Relaxed structures: Fm-3m Al(100) on Fm-3m SnTe(100)

5 cells of Al(100) on 2 of SnTe(100), with [031] along [001]; the film is strained by +0.8% and +0.8% in the plane and −0.7% along its normal. The learned potential PET-MAD placed the film on the substrate, for up to three pairs of terminations. DFT then relaxed up to 6 Å on each side of the interface, with the rest of the substrate held and the rest of the film rigid, and the same atoms of each slab alone.

The interface (Al30Sn14Te14), relaxed in r2SCAN+rVV10:
58
Lattice="4.4811 4.4811 0 -4.4811 4.4811 0 0 0 44.8" pbc="T T F"
Te 2.231 2.232 6.568
Te 2.231 6.713 6.568
Sn 0 0.02 6.672
Sn 0 4.501 6.672
Sn 2.232 2.244 9.59
Sn 2.232 6.725 9.59
Te -0.016 4.472 9.655
Te 4.465 4.472 9.655
Sn 0 0 12.889
Te -2.241 2.241 12.889
Te 2.24 2.24 12.889
Sn 0 4.481 12.889
Te 0 0 16.058
Sn -2.24 2.24 16.058
Sn 2.24 2.24 16.058
Te 0 4.481 16.058
Sn 0 0 19.226
Te -2.241 2.241 19.226
Te 2.24 2.24 19.226
Sn 0 4.481 19.226
Sn -2.198 2.22 22.369
Te 0 4.46 22.39
Sn -2.195 6.67 22.369
Te 0.003 8.939 22.363
Te -2.219 6.657 25.51
Te 2.256 6.671 25.509
Sn 0.022 8.905 25.536
Sn 0.037 4.416 25.972
Al 0.937 2.618 28.318
Al -1.744 3.472 28.311
Al 1.796 5.299 28.328
Al -0.889 6.159 28.32
Al 0.023 8.872 28.391
Al -0.873 1.695 30.289
Al 2.719 3.486 30.288
Al 0.025 4.386 30.329
Al -2.667 5.285 30.286
Al 0.926 7.081 30.285
Al 0.917 2.585 32.248
Al -1.775 3.497 32.248
Al 1.827 5.276 32.248
Al -0.863 6.186 32.248
Al 0.026 8.868 32.257
Al -0.87 1.697 34.216
Al 2.715 3.49 34.216
Al 0.027 4.386 34.216
Al -2.662 5.282 34.216
Al 0.923 7.075 34.216
Al 0.922 2.594 36.218
Al -1.767 3.49 36.218
Al 1.818 5.282 36.218
Al -0.87 6.178 36.218
Al 0.026 8.867 36.218
Al -0.87 1.695 38.236
Al 2.715 3.488 38.236
Al 0.026 4.384 38.236
Al -2.663 5.28 38.236
Al 0.922 7.072 38.236

The strained slab of Fm-3m Al(100) alone (Al30), relaxed in r2SCAN+rVV10:
30
Lattice="4.4811 4.4811 0 -4.4811 4.4811 0 0 0 24" pbc="T T F"
Al 0.931 2.586 7.08
Al -1.758 3.482 7.08
Al 1.827 5.275 7.08
Al -0.862 6.171 7.08
Al 0.035 8.86 7.08
Al -0.862 1.69 9.078
Al 2.723 3.483 9.078
Al 0.035 4.379 9.078
Al -2.654 5.275 9.078
Al 0.931 7.067 9.078
Al 0.931 2.587 11.046
Al -1.758 3.483 11.046
Al 1.827 5.275 11.046
Al -0.862 6.171 11.046
Al 0.035 8.86 11.046
Al -0.862 1.69 13.004
Al 2.723 3.483 13.004
Al 0.034 4.379 13.004
Al -2.654 5.275 13.004
Al 0.931 7.068 13.004
Al 0.93 2.587 15.006
Al -1.759 3.483 15.006
Al 1.826 5.275 15.006
Al -0.863 6.171 15.006
Al 0.034 8.86 15.006
Al -0.863 1.688 17.024
Al 2.722 3.481 17.024
Al 0.034 4.377 17.024
Al -2.655 5.273 17.024
Al 0.93 7.066 17.024
